Relaxed structures from a DFT study of the Σ49 (853)[-111] symmetric tilt grain boundary in fcc Ir

They can include metastable forms and reference structures, such as a clean host or a free molecule. Learned potentials proposed many of the starting structures, and made any amorphous part.

One form of the boundary (Ir122), relaxed in r2SCAN:
122
Lattice="6.6597 0 0 2.2199 10.9879 0 0 0 24.2961" pbc="T T T"
Ir 2.765 4.142 0.146
Ir 7.221 8.285 0.361
Ir 2.77 1.467 0.541
Ir 7.215 5.627 0.732
Ir 4.994 9.753 0.941
Ir 7.207 2.933 1.103
Ir 5.008 7.07 1.352
Ir 0.557 0.22 1.507
Ir 4.988 4.388 1.722
Ir 2.776 8.515 1.948
Ir 4.98 1.666 2.097
Ir 2.788 5.848 2.277
Ir 7.227 9.962 2.513
Ir 2.783 3.138 2.679
Ir 7.232 7.3 2.932
Ir 2.776 0.438 3.071
Ir 7.209 4.629 3.234
Ir 4.989 8.736 3.485
Ir 0.546 1.906 3.594
Ir 5.018 6.079 3.936
Ir 2.786 10.19 4.066
Ir 5.052 3.364 4.158
Ir 5.006 0.723 4.637
Ir 2.862 7.582 4.616
Ir 2.736 4.903 4.709
Ir 7.102 8.82 5.083
Ir 2.61 1.917 5.218
Ir 7.25 6.251 5.476
Ir 5.049 10.404 5.507
Ir 7.285 3.588 5.565
Ir 3.955 3.588 6.528
Ir 3.92 6.251 6.617
Ir 8.379 10.404 6.586
Ir 5.939 1.917 6.875
Ir 3.773 8.82 7.01
Ir 6.066 4.903 7.383
Ir 1.676 0.723 7.456
Ir 6.191 7.582 7.476
Ir 1.722 3.364 7.935
Ir 6.116 10.19 8.026
Ir 1.689 6.079 8.157
Ir 3.876 1.906 8.499
Ir 8.319 8.736 8.607
Ir 3.88 4.629 8.858
Ir 6.105 0.438 9.021
Ir 3.902 7.3 9.161
Ir 6.113 3.138 9.413
Ir 3.897 9.962 9.58
Ir 6.118 5.848 9.816
Ir 1.65 1.666 9.996
Ir 6.106 8.515 10.144
Ir 1.658 4.388 10.371
Ir 3.887 0.22 10.586
Ir 1.679 7.07 10.74
Ir 3.877 2.933 10.989
Ir 8.324 9.753 11.151
Ir 3.885 5.627 11.361
Ir 6.1 1.467 11.552
Ir 3.891 8.285 11.731
Ir 6.095 4.142 11.946
Ir 1.665 0 12.12
Ir 6.115 6.846 12.294
Ir 1.658 2.703 12.509
Ir 6.11 9.521 12.689
Ir 1.665 5.36 12.88
Ir 3.885 1.235 13.089
Ir 1.673 8.055 13.251
Ir 3.871 3.918 13.5
Ir 8.323 10.768 13.655
Ir 3.891 6.6 13.87
Ir 6.103 2.473 14.096
Ir 3.9 9.322 14.245
Ir 6.092 5.14 14.425
Ir 1.653 1.026 14.661
Ir 6.097 7.85 14.827
Ir 1.647 3.688 15.08
Ir 6.104 10.55 15.219
Ir 1.67 6.359 15.382
Ir 3.891 2.252 15.633
Ir 8.334 9.082 15.742
Ir 3.861 4.909 16.084
Ir 6.094 0.798 16.214
Ir 3.828 7.624 16.306
Ir 6.018 3.406 16.764
Ir 3.873 10.265 16.785
Ir 6.144 6.085 16.857
Ir 1.777 2.167 17.231
Ir 6.27 9.071 17.366
Ir 1.629 4.736 17.624
Ir 3.83 0.584 17.655
Ir 1.595 7.4 17.713
Ir 0.501 0.584 18.734
Ir 4.925 7.4 18.676
Ir 4.959 4.736 18.765
Ir 2.94 9.071 19.023
Ir 5.107 2.167 19.158
Ir 2.814 6.085 19.531
Ir 2.688 3.406 19.624
Ir 7.203 10.265 19.604
Ir 7.158 7.624 20.083
Ir 2.764 0.798 20.174
Ir 7.191 4.909 20.305
Ir 5.004 9.082 20.647
Ir 0.561 2.252 20.755
Ir 5 6.359 21.006
Ir 2.774 10.55 21.169
Ir 4.977 3.688 21.309
Ir 2.767 7.85 21.561
Ir 4.983 1.026 21.728
Ir 2.762 5.14 21.964
Ir 7.23 9.322 22.144
Ir 2.774 2.473 22.292
Ir 7.221 6.6 22.519
Ir 4.993 10.768 22.734
Ir 7.201 3.918 22.888
Ir 5.003 8.055 23.137
Ir 0.555 1.235 23.3
Ir 4.995 5.36 23.509
Ir 2.78 9.521 23.7
Ir 4.988 2.703 23.879
Ir 2.785 6.846 24.094
Ir 4.995 0 24.268

One form of the boundary (Ir122), relaxed in r2SCAN:
122
Lattice="6.6597 0 0 2.2199 10.9879 0 0 0 24.3566" pbc="T T T"
Ir 1.738 6.224 0.012
Ir 6.173 10.379 0.186
Ir 1.733 3.553 0.387
Ir 6.175 7.713 0.561
Ir 1.724 0.865 0.778
Ir 6.174 5.014 0.955
Ir 3.956 9.156 1.187
Ir 6.169 2.311 1.341
Ir 3.96 6.472 1.585
Ir 8.386 10.61 1.775
Ir 3.957 3.769 1.938
Ir 1.746 7.928 2.136
Ir 3.958 1.062 2.355
Ir 1.758 5.214 2.537
Ir 6.182 9.386 2.736
Ir 1.722 2.544 2.913
Ir 6.174 6.714 3.049
Ir 3.931 10.843 3.306
Ir 6.191 3.984 3.446
Ir 3.968 8.158 3.769
Ir 6.194 1.318 3.873
Ir 3.967 5.446 4.144
Ir 3.918 2.808 4.396
Ir 8.422 9.663 4.381
Ir 1.75 6.896 4.58
Ir 5.974 10.831 4.917
Ir 1.758 1.559 5.303
Ir 1.787 4.226 5.3
Ir 6.214 8.305 5.26
Ir 6.277 5.677 5.361
Ir 4.993 1.496 6.318
Ir 2.781 8.333 6.389
Ir 4.733 4.057 6.534
Ir 2.611 10.893 6.7
Ir 4.841 6.905 7.031
Ir 7.127 2.784 7.186
Ir 5.011 9.633 7.213
Ir 7.27 5.398 7.629
Ir 2.734 1.264 7.753
Ir 7.168 8.107 7.869
Ir 2.696 3.975 8.114
Ir 7.15 10.805 8.317
Ir 2.704 6.667 8.479
Ir 4.922 2.518 8.705
Ir 2.717 9.354 8.848
Ir 4.927 5.208 9.073
Ir 0.496 1.04 9.275
Ir 4.939 7.897 9.476
Ir 7.132 3.731 9.703
Ir 4.923 10.567 9.839
Ir 7.137 6.44 10.051
Ir 2.709 2.285 10.234
Ir 7.163 9.131 10.441
Ir 2.712 4.985 10.635
Ir 4.926 0.829 10.853
Ir 2.704 7.682 11.022
Ir 4.919 3.529 11.236
Ir 2.713 10.369 11.403
Ir 4.922 6.205 11.62
Ir 0.484 2.055 11.821
Ir 4.938 8.902 11.988
Ir 7.142 4.764 12.19
Ir 2.707 0.609 12.364
Ir 7.147 7.435 12.565
Ir 2.705 3.274 12.74
Ir 7.155 10.123 12.956
Ir 2.706 5.974 13.133
Ir 4.924 1.832 13.366
Ir 2.711 8.676 13.52
Ir 4.92 4.516 13.763
Ir 0.494 0.378 13.953
Ir 4.922 7.219 14.116
Ir 7.133 3.06 14.315
Ir 4.921 9.926 14.533
Ir 7.121 5.774 14.716
Ir 2.697 1.602 14.914
Ir 7.158 8.444 15.091
Ir 2.705 4.274 15.228
Ir 4.948 0.145 15.484
Ir 2.688 7.004 15.624
Ir 4.911 2.83 15.947
Ir 2.686 9.67 16.051
Ir 4.912 5.542 16.322
Ir 0.458 1.325 16.56
Ir 4.961 8.18 16.574
Ir 7.13 4.092 16.758
Ir 2.906 0.157 17.096
Ir 2.666 2.683 17.438
Ir 2.603 5.311 17.539
Ir 7.093 6.762 17.478
Ir 7.122 9.428 17.482
Ir 3.887 9.491 18.496
Ir 6.098 2.655 18.567
Ir 4.147 6.931 18.712
Ir 6.268 0.095 18.878
Ir 4.038 4.083 19.209
Ir 3.868 1.355 19.391
Ir 1.752 8.204 19.364
Ir 1.61 5.59 19.807
Ir 6.146 9.724 19.931
Ir 1.712 2.881 20.047
Ir 6.183 7.013 20.292
Ir 1.729 0.183 20.495
Ir 6.175 4.321 20.657
Ir 3.958 8.47 20.883
Ir 6.163 1.634 21.027
Ir 3.953 5.78 21.252
Ir 8.383 9.948 21.453
Ir 3.94 3.09 21.654
Ir 1.748 7.257 21.881
Ir 3.957 0.421 22.017
Ir 1.743 4.548 22.23
Ir 6.171 8.703 22.413
Ir 1.716 1.857 22.62
Ir 6.167 6.003 22.813
Ir 3.954 10.159 23.031
Ir 6.176 3.306 23.2
Ir 3.96 7.459 23.414
Ir 6.167 0.619 23.581
Ir 3.958 4.783 23.798
Ir 8.396 8.933 23.999
Ir 3.942 2.086 24.166

One form of the boundary (Ir246), relaxed in r2SCAN:
246
Lattice="13.3194 0 0 -4.4398 10.9879 0 0 0 24.5766" pbc="T T T"
Ir -2.736 7.439 0.141
Ir 3.919 7.432 0.145
Ir 6.129 0.592 0.308
Ir 12.785 0.589 0.312
Ir 3.909 4.748 0.537
Ir 10.57 4.748 0.534
Ir 1.699 8.905 0.726
Ir 8.351 8.916 0.705
Ir 3.91 2.038 0.9
Ir 10.567 2.043 0.904
Ir 1.695 6.205 1.099
Ir 8.366 6.203 1.092
Ir -0.524 10.355 1.3
Ir 6.132 10.361 1.294
Ir 1.682 3.514 1.487
Ir 8.347 3.512 1.485
Ir 6.134 7.685 1.646
Ir -0.517 7.689 1.658
Ir 1.683 0.818 1.868
Ir 8.341 0.817 1.875
Ir -0.527 4.982 2.045
Ir 6.132 4.979 2.05
Ir -2.738 9.131 2.266
Ir 3.923 9.123 2.282
Ir -0.534 2.258 2.467
Ir 6.13 2.253 2.456
Ir 10.577 6.447 2.658
Ir 3.882 6.451 2.672
Ir 1.698 10.567 2.88
Ir 8.338 10.568 2.882
Ir 3.907 3.72 3.029
Ir 10.575 3.728 3.036
Ir 8.365 7.903 3.18
Ir 1.701 7.888 3.286
Ir 3.921 1.021 3.45
Ir 10.575 1.032 3.46
Ir 1.698 5.204 3.62
Ir 8.372 5.196 3.617
Ir -0.489 9.342 3.861
Ir 6.131 9.351 3.853
Ir 1.702 2.476 4.002
Ir 8.35 2.497 4.006
Ir -0.514 6.705 4.146
Ir 6.114 6.688 4.152
Ir -2.758 10.789 4.405
Ir 3.901 10.786 4.418
Ir 6.128 3.941 4.539
Ir -0.517 3.977 4.541
Ir -2.713 8.141 4.863
Ir 3.896 8.103 4.863
Ir 6.15 1.247 5.004
Ir 12.806 1.265 4.997
Ir 3.967 5.418 5.085
Ir 10.68 5.434 5.116
Ir 3.905 2.779 5.539
Ir 10.567 2.798 5.547
Ir 1.729 9.593 5.487
Ir 8.422 9.647 5.524
Ir 8.304 6.988 5.605
Ir -0.643 10.872 6.006
Ir 6.003 10.868 6.015
Ir 1.565 3.959 6.108
Ir 8.187 3.968 6.147
Ir 1.744 1.456 6.431
Ir 8.402 1.473 6.429
Ir -0.261 5.723 6.442
Ir -0.468 8.323 6.371
Ir 6.16 8.311 6.397
Ir 6.216 5.665 6.478
Ir 2.713 5.766 7.322
Ir 9.494 5.684 7.425
Ir 5.025 1.52 7.488
Ir 11.683 1.533 7.486
Ir 9.47 8.329 7.52
Ir 2.792 8.358 7.488
Ir 4.781 4.044 7.751
Ir 11.547 4.099 7.757
Ir -4.047 10.885 7.881
Ir 2.629 10.916 7.899
Ir -1.688 6.954 8.245
Ir 0.541 2.814 8.337
Ir 7.187 2.824 8.339
Ir 4.903 6.959 8.251
Ir -1.599 9.663 8.354
Ir 5.029 9.659 8.381
Ir 7.259 5.454 8.845
Ir 2.773 1.29 8.919
Ir 9.422 1.299 8.92
Ir 0.574 5.46 8.855
Ir 0.559 8.186 9.042
Ir 7.206 8.163 9.059
Ir 2.727 4.018 9.353
Ir 9.408 3.987 9.365
Ir 0.522 10.832 9.502
Ir 7.169 10.831 9.49
Ir 2.734 6.735 9.717
Ir 9.415 6.724 9.752
Ir 4.963 2.539 9.892
Ir 11.625 2.536 9.885
Ir 2.764 9.401 10.049
Ir 9.417 9.393 10.052
Ir -1.686 5.227 10.317
Ir 4.973 5.236 10.299
Ir 0.535 1.064 10.44
Ir 7.19 1.08 10.474
Ir -1.678 7.941 10.695
Ir 4.971 7.937 10.691
Ir 0.515 3.756 10.884
Ir 7.175 3.758 10.881
Ir -1.694 10.609 11.023
Ir 4.967 10.614 11.027
Ir 0.525 6.491 11.275
Ir 7.187 6.489 11.263
Ir 2.744 2.312 11.427
Ir 9.41 2.301 11.445
Ir 0.537 9.169 11.643
Ir 7.194 9.163 11.652
Ir 2.745 5.024 11.855
Ir 9.403 5.013 11.868
Ir 4.958 0.869 12.036
Ir 11.622 0.866 12.028
Ir 2.75 7.727 12.258
Ir 9.415 7.729 12.253
Ir 11.616 3.549 12.429
Ir 4.961 3.556 12.433
Ir -3.906 10.399 12.6
Ir 2.75 10.396 12.596
Ir -1.691 6.24 12.822
Ir 4.971 6.24 12.825
Ir 0.528 2.072 12.993
Ir 7.181 2.083 13.015
Ir -1.687 8.945 13.193
Ir 4.969 8.95 13.189
Ir 0.514 4.784 13.38
Ir 7.185 4.783 13.388
Ir 2.747 0.627 13.583
Ir 9.403 0.633 13.588
Ir 0.532 7.476 13.773
Ir 7.197 7.474 13.776
Ir 2.746 3.303 13.934
Ir 9.397 3.299 13.946
Ir 0.538 10.171 14.163
Ir 7.197 10.17 14.156
Ir 2.748 6.009 14.339
Ir 9.407 6.006 14.333
Ir 4.957 1.865 14.57
Ir 11.617 1.857 14.555
Ir 2.749 8.735 14.744
Ir 9.414 8.73 14.756
Ir -1.698 4.541 14.946
Ir 4.997 4.537 14.96
Ir 0.541 0.42 15.171
Ir 7.182 0.421 15.168
Ir -1.695 7.26 15.324
Ir 4.972 7.268 15.317
Ir 0.514 3.085 15.469
Ir 7.179 3.1 15.574
Ir -1.696 9.956 15.749
Ir 4.959 9.967 15.738
Ir 0.507 5.792 15.906
Ir 7.182 5.784 15.909
Ir 2.748 1.637 16.142
Ir 9.369 1.646 16.149
Ir 0.529 8.491 16.294
Ir 7.178 8.512 16.29
Ir 2.766 4.3 16.441
Ir 9.393 4.283 16.434
Ir 4.979 0.202 16.706
Ir 11.637 0.199 16.693
Ir 2.752 7.047 16.827
Ir 9.396 7.011 16.829
Ir 11.593 2.847 17.151
Ir 4.984 2.885 17.151
Ir -3.926 9.723 17.285
Ir 2.729 9.741 17.292
Ir -1.8 5.554 17.404
Ir 4.912 5.57 17.374
Ir 0.458 1.341 17.812
Ir 7.151 1.394 17.775
Ir -1.687 8.189 17.835
Ir 4.975 8.209 17.827
Ir 0.576 4 17.893
Ir 2.877 0.12 18.304
Ir 9.523 0.116 18.294
Ir 0.693 7.02 18.435
Ir 7.315 7.029 18.396
Ir 2.719 2.677 18.685
Ir 9.347 2.665 18.66
Ir 9.141 5.265 18.73
Ir 0.477 9.515 18.718
Ir 7.136 9.532 18.719
Ir 2.663 5.323 18.767
Ir 6.166 5.222 19.61
Ir -0.615 5.304 19.713
Ir 6.087 2.629 19.776
Ir -0.59 2.659 19.809
Ir -2.804 9.455 19.774
Ir 3.855 9.468 19.776
Ir -2.668 6.888 20.046
Ir 4.099 6.944 20.039
Ir 6.25 0.072 20.187
Ir 12.927 0.103 20.169
Ir 3.977 4.029 20.539
Ir 10.567 4.034 20.534
Ir 10.478 1.325 20.643
Ir 1.693 8.164 20.627
Ir 8.339 8.174 20.625
Ir 3.85 1.328 20.669
Ir 1.621 5.534 21.134
Ir 8.306 5.528 21.144
Ir -0.543 9.689 21.209
Ir 6.106 9.698 21.207
Ir 1.674 2.825 21.347
Ir 8.321 2.802 21.33
Ir 6.153 6.97 21.641
Ir -0.528 7.001 21.653
Ir 1.711 0.157 21.778
Ir 8.358 0.156 21.79
Ir -0.535 4.264 22.04
Ir 6.146 4.253 22.005
Ir 3.917 8.449 22.18
Ir -2.745 8.452 22.173
Ir -0.537 1.595 22.34
Ir 6.115 1.587 22.337
Ir 3.906 5.752 22.588
Ir 10.566 5.761 22.605
Ir 8.344 9.924 22.728
Ir 1.689 9.908 22.763
Ir 10.557 3.047 22.983
Ir 3.908 3.051 22.98
Ir 1.705 7.23 23.17
Ir 8.365 7.232 23.172
Ir 3.912 0.374 23.315
Ir 10.574 0.379 23.311
Ir 1.693 4.499 23.551
Ir 8.355 4.497 23.563
Ir -0.53 8.687 23.734
Ir 6.136 8.676 23.715
Ir 1.685 1.825 23.94
Ir 8.343 1.819 23.932
Ir 6.134 5.964 24.143
Ir -0.523 5.975 24.157
Ir -2.743 10.122 24.316
Ir 3.922 10.119 24.325
Ir -0.536 3.259 24.541
Ir 6.129 3.261 24.546

One form of the boundary (Ir122), relaxed in r2SCAN:
122
Lattice="6.6597 0 0 2.2199 10.9879 0 0 0 24.518" pbc="T T T"
Ir 3.885 2.747 0.145
Ir 1.666 6.898 0.355
Ir 3.889 0.044 0.539
Ir 1.668 4.204 0.728
Ir 6.101 8.367 0.948
Ir 1.673 1.512 1.092
Ir 6.111 5.678 1.314
Ir 3.885 9.799 1.49
Ir 6.106 2.973 1.701
Ir 3.889 7.129 1.892
Ir 6.095 0.285 2.085
Ir 3.878 4.44 2.256
Ir 8.305 8.592 2.467
Ir 3.905 1.742 2.646
Ir 1.682 5.871 2.86
Ir 6.106 10.054 3.132
Ir 1.658 3.18 3.26
Ir 6.093 7.351 3.477
Ir 1.67 0.524 3.578
Ir 6.108 4.662 3.809
Ir 3.888 8.796 4.004
Ir 6.094 1.921 4.23
Ir 3.916 6.171 4.509
Ir 8.379 10.285 4.551
Ir 3.884 3.461 4.74
Ir 1.675 7.537 4.874
Ir 1.646 4.825 5.436
Ir 5.027 10.474 5.648
Ir 2.074 1.988 5.666
Ir 6.182 6.38 6.053
Ir 5.956 3.614 6.182
Ir 7.066 9.108 6.368
Ir 5.072 0.886 6.497
Ir 3.917 4.98 6.902
Ir 3.184 7.482 6.884
Ir 2.756 10.319 7.114
Ir 0.565 2.043 7.676
Ir 4.994 8.955 7.81
Ir 2.806 0.677 8.041
Ir 7.269 4.791 7.999
Ir 7.204 7.415 8.32
Ir 2.778 3.302 8.546
Ir 7.218 10.156 8.741
Ir 2.78 6.018 8.972
Ir 4.983 1.857 9.073
Ir 2.768 8.674 9.29
Ir 4.996 4.56 9.418
Ir 0.572 0.377 9.69
Ir 5.015 7.236 9.904
Ir 7.195 3.098 10.083
Ir 4.988 9.934 10.294
Ir 7.205 5.779 10.465
Ir 2.779 1.635 10.658
Ir 7.216 8.467 10.849
Ir 2.775 4.305 11.06
Ir 5.001 0.184 11.236
Ir 2.783 7.006 11.458
Ir 4.991 2.873 11.602
Ir 2.778 9.698 11.822
Ir 4.999 5.538 12.011
Ir 0.556 1.404 12.195
Ir 4.995 8.241 12.404
Ir 7.214 4.089 12.614
Ir 4.991 10.943 12.798
Ir 7.211 6.784 12.987
Ir 2.779 2.621 13.207
Ir 7.207 9.476 13.351
Ir 2.769 5.31 13.573
Ir 4.994 1.189 13.749
Ir 2.773 8.015 13.96
Ir 4.991 3.858 14.151
Ir 2.784 10.703 14.344
Ir 5.002 6.548 14.515
Ir 0.574 2.396 14.726
Ir 4.974 9.246 14.905
Ir 7.198 5.117 15.119
Ir 2.774 0.934 15.391
Ir 7.221 7.808 15.519
Ir 2.786 3.637 15.736
Ir 7.21 10.463 15.837
Ir 2.772 6.326 16.068
Ir 4.991 2.192 16.263
Ir 2.786 9.067 16.489
Ir 0.501 0.703 16.81
Ir 4.963 4.817 16.768
Ir 4.996 7.527 16.999
Ir 7.205 3.451 17.133
Ir 7.234 6.162 17.695
Ir 3.852 0.514 17.907
Ir 6.806 9 17.925
Ir 2.698 4.608 18.312
Ir 2.923 7.374 18.441
Ir 1.813 1.88 18.627
Ir 3.808 10.102 18.756
Ir 5.696 3.506 19.143
Ir 4.962 6.008 19.161
Ir 6.124 0.669 19.373
Ir 8.315 8.945 19.935
Ir 3.886 2.033 20.069
Ir 1.61 6.197 20.258
Ir 6.073 10.311 20.3
Ir 1.676 3.573 20.579
Ir 6.101 7.686 20.805
Ir 1.662 0.832 21
Ir 6.1 4.969 21.231
Ir 3.896 9.131 21.332
Ir 6.111 2.314 21.549
Ir 3.884 6.428 21.677
Ir 8.308 10.611 21.949
Ir 3.864 3.752 22.163
Ir 1.684 7.89 22.342
Ir 3.892 1.054 22.553
Ir 1.674 5.209 22.724
Ir 6.101 9.352 22.917
Ir 1.663 2.521 23.108
Ir 6.104 6.683 23.319
Ir 3.879 10.804 23.495
Ir 6.097 3.982 23.717
Ir 3.889 8.115 23.861
Ir 6.101 1.29 24.081
Ir 3.881 5.449 24.27
Ir 8.324 9.583 24.454

The cleaved cell (Ir122), relaxed in r2SCAN:
122
Lattice="6.6597 0 0 2.2199 10.9879 0 0 0 37.2961" pbc="T T F"
Ir 3.994 3.638 6.932
Ir 8.426 10.471 7.124
Ir 3.974 6.256 7.286
Ir 6.118 2.128 7.438
Ir 3.886 8.95 7.631
Ir 6.135 4.808 7.798
Ir 1.653 0.664 7.98
Ir 6.076 7.498 8.167
Ir 1.675 3.357 8.264
Ir 6.116 10.178 8.486
Ir 1.652 6.046 8.652
Ir 3.853 1.853 8.823
Ir 8.285 8.697 8.996
Ir 3.856 4.59 9.294
Ir 6.082 0.45 9.495
Ir 3.862 7.312 9.683
Ir 6.114 3.156 9.895
Ir 3.896 9.99 10.085
Ir 6.119 5.831 10.271
Ir 1.675 1.703 10.448
Ir 6.115 8.534 10.647
Ir 1.669 4.38 10.825
Ir 3.888 0.251 11.037
Ir 1.669 7.076 11.198
Ir 3.875 2.931 11.413
Ir 8.316 9.765 11.611
Ir 3.872 5.613 11.783
Ir 6.096 1.47 11.98
Ir 3.876 8.29 12.191
Ir 6.088 4.132 12.383
Ir 1.658 0 12.569
Ir 6.099 6.833 12.75
Ir 1.655 2.689 12.963
Ir 6.104 9.521 13.141
Ir 1.663 5.354 13.325
Ir 3.887 1.229 13.547
Ir 1.669 8.051 13.705
Ir 3.874 3.911 13.95
Ir 8.321 10.769 14.116
Ir 3.884 6.59 14.326
Ir 6.105 2.468 14.563
Ir 3.897 9.323 14.704
Ir 6.094 5.133 14.878
Ir 1.652 1.024 15.126
Ir 6.094 7.842 15.268
Ir 1.644 3.682 15.526
Ir 6.1 10.55 15.678
Ir 1.663 6.349 15.828
Ir 3.888 2.245 16.084
Ir 8.33 9.075 16.193
Ir 3.861 4.904 16.519
Ir 6.085 0.794 16.666
Ir 3.826 7.62 16.762
Ir 6.009 3.403 17.23
Ir 3.872 10.264 17.245
Ir 6.135 6.093 17.311
Ir 1.787 2.19 17.705
Ir 6.266 9.073 17.82
Ir 3.825 0.586 18.115
Ir 1.626 4.745 18.076
Ir 1.588 7.402 18.162
Ir 4.918 7.402 19.134
Ir 0.495 0.586 19.181
Ir 4.956 4.745 19.221
Ir 2.936 9.073 19.476
Ir 5.117 2.19 19.591
Ir 2.805 6.093 19.985
Ir 2.679 3.403 20.066
Ir 7.202 10.264 20.052
Ir 7.156 7.62 20.534
Ir 2.756 0.794 20.63
Ir 7.191 4.904 20.777
Ir 5 9.075 21.103
Ir 0.558 2.245 21.212
Ir 4.993 6.349 21.469
Ir 2.77 10.55 21.618
Ir 4.973 3.682 21.771
Ir 2.764 7.842 22.028
Ir 4.982 1.024 22.17
Ir 2.764 5.133 22.418
Ir 7.227 9.323 22.592
Ir 2.775 2.468 22.733
Ir 7.214 6.59 22.97
Ir 4.992 10.769 23.18
Ir 7.203 3.911 23.346
Ir 4.999 8.051 23.592
Ir 0.557 1.229 23.749
Ir 4.993 5.354 23.971
Ir 2.774 9.521 24.155
Ir 4.985 2.689 24.333
Ir 2.769 6.833 24.546
Ir 4.987 0 24.727
Ir 2.758 4.132 24.913
Ir 7.206 8.29 25.105
Ir 2.766 1.47 25.316
Ir 7.202 5.613 25.513
Ir 4.986 9.765 25.685
Ir 7.205 2.931 25.883
Ir 4.999 7.076 26.098
Ir 0.558 0.251 26.259
Ir 4.998 4.38 26.471
Ir 2.785 8.534 26.649
Ir 5.005 1.703 26.848
Ir 2.789 5.831 27.025
Ir 7.226 9.99 27.211
Ir 2.785 3.156 27.401
Ir 7.191 7.312 27.613
Ir 2.752 0.45 27.801
Ir 7.186 4.59 28.002
Ir 4.956 8.697 28.3
Ir 0.523 1.853 28.473
Ir 4.982 6.046 28.644
Ir 2.787 10.178 28.81
Ir 5.005 3.357 29.032
Ir 2.746 7.498 29.129
Ir 4.983 0.664 29.316
Ir 2.805 4.808 29.498
Ir 7.216 8.95 29.665
Ir 2.788 2.128 29.858
Ir 7.304 6.256 30.01
Ir 5.096 10.471 30.172
Ir 7.323 3.638 30.364

The cleaved cell (Ir122), relaxed in r2SCAN:
122
Lattice="6.6597 0 0 2.2199 10.9879 0 0 0 37.2961" pbc="T T F"
Ir 1.879 2.346 6.586
Ir 4 0.992 7.112
Ir 3.967 3.625 7.457
Ir 8.368 10.512 7.652
Ir 6.198 2.179 7.892
Ir 3.989 6.275 7.858
Ir 3.91 8.955 8.195
Ir 6.117 4.852 8.357
Ir 1.707 0.621 8.458
Ir 6.112 7.509 8.744
Ir 1.678 3.462 8.842
Ir 6.147 10.168 9.038
Ir 1.689 6.087 9.254
Ir 3.921 1.918 9.526
Ir 8.322 8.731 9.568
Ir 3.909 4.625 9.881
Ir 6.145 0.474 10.08
Ir 3.886 7.325 10.25
Ir 6.164 3.168 10.452
Ir 3.931 10.018 10.641
Ir 6.155 5.852 10.844
Ir 1.7 1.715 11.031
Ir 6.142 8.546 11.225
Ir 1.708 4.395 11.384
Ir 3.922 0.266 11.617
Ir 1.701 7.097 11.79
Ir 3.916 2.953 11.983
Ir 8.359 9.78 12.179
Ir 3.905 5.631 12.383
Ir 6.139 1.488 12.549
Ir 3.919 8.295 12.783
Ir 6.127 4.156 12.965
Ir 1.703 0.012 13.138
Ir 6.14 6.84 13.34
Ir 1.698 2.721 13.539
Ir 6.141 9.536 13.712
Ir 1.7 5.379 13.928
Ir 3.927 1.256 14.125
Ir 1.703 8.076 14.28
Ir 3.908 3.938 14.547
Ir 8.363 10.79 14.688
Ir 3.924 6.608 14.909
Ir 6.14 2.485 15.132
Ir 3.934 9.349 15.278
Ir 6.132 5.149 15.458
Ir 1.689 1.045 15.701
Ir 6.132 7.863 15.854
Ir 1.681 3.698 16.102
Ir 6.137 10.569 16.253
Ir 1.705 6.372 16.424
Ir 3.926 2.265 16.659
Ir 8.368 9.097 16.774
Ir 3.896 4.924 17.12
Ir 6.123 0.814 17.236
Ir 3.865 7.647 17.348
Ir 6.049 3.426 17.798
Ir 3.911 10.289 17.817
Ir 6.172 6.115 17.892
Ir 1.831 2.21 18.287
Ir 6.293 9.081 18.388
Ir 3.868 0.597 18.688
Ir 1.659 4.767 18.664
Ir 1.627 7.423 18.752
Ir 0.522 0.605 19.75
Ir 4.952 7.417 19.717
Ir 4.986 4.762 19.795
Ir 2.981 9.097 20.048
Ir 5.149 2.21 20.161
Ir 2.713 3.42 20.641
Ir 2.843 6.099 20.577
Ir 7.233 10.27 20.625
Ir 7.184 7.632 21.127
Ir 2.786 0.813 21.198
Ir 7.223 4.923 21.339
Ir 5.034 9.094 21.688
Ir 0.589 2.261 21.783
Ir 5.026 6.376 22.054
Ir 2.806 10.568 22.192
Ir 5.007 3.703 22.337
Ir 2.795 7.866 22.596
Ir 5.011 1.046 22.732
Ir 2.798 5.156 23.017
Ir 7.265 9.341 23.155
Ir 2.801 2.488 23.305
Ir 7.246 6.605 23.568
Ir 5.024 10.796 23.751
Ir 7.232 3.923 23.924
Ir 5.031 8.081 24.178
Ir 0.586 1.257 24.322
Ir 5.024 5.362 24.553
Ir 2.802 9.55 24.732
Ir 5.014 2.709 24.901
Ir 2.809 6.847 25.14
Ir 5.015 0.025 25.283
Ir 2.785 4.154 25.486
Ir 7.25 8.312 25.695
Ir 2.812 1.492 25.901
Ir 7.233 5.621 26.074
Ir 5.023 9.786 26.252
Ir 7.248 2.948 26.466
Ir 5.04 7.096 26.67
Ir 0.598 0.263 26.822
Ir 5.021 4.4 27.043
Ir 2.83 8.557 27.21
Ir 5.012 1.716 27.433
Ir 2.808 5.839 27.603
Ir 7.257 10.013 27.749
Ir 2.784 3.138 28.068
Ir 7.236 7.303 28.18
Ir 2.776 0.504 28.422
Ir 7.228 4.537 28.675
Ir 5 8.724 28.838
Ir 0.54 1.919 28.949
Ir 5.062 6.038 29.214
Ir 2.844 10.223 29.387
Ir 4.983 3.365 29.507
Ir 2.803 7.541 29.696
Ir 5.061 0.656 29.844
Ir 2.843 4.918 30.014
Ir 7.286 8.991 30.212
Ir 7.356 6.335 30.545
Ir 5.18 10.413 30.71
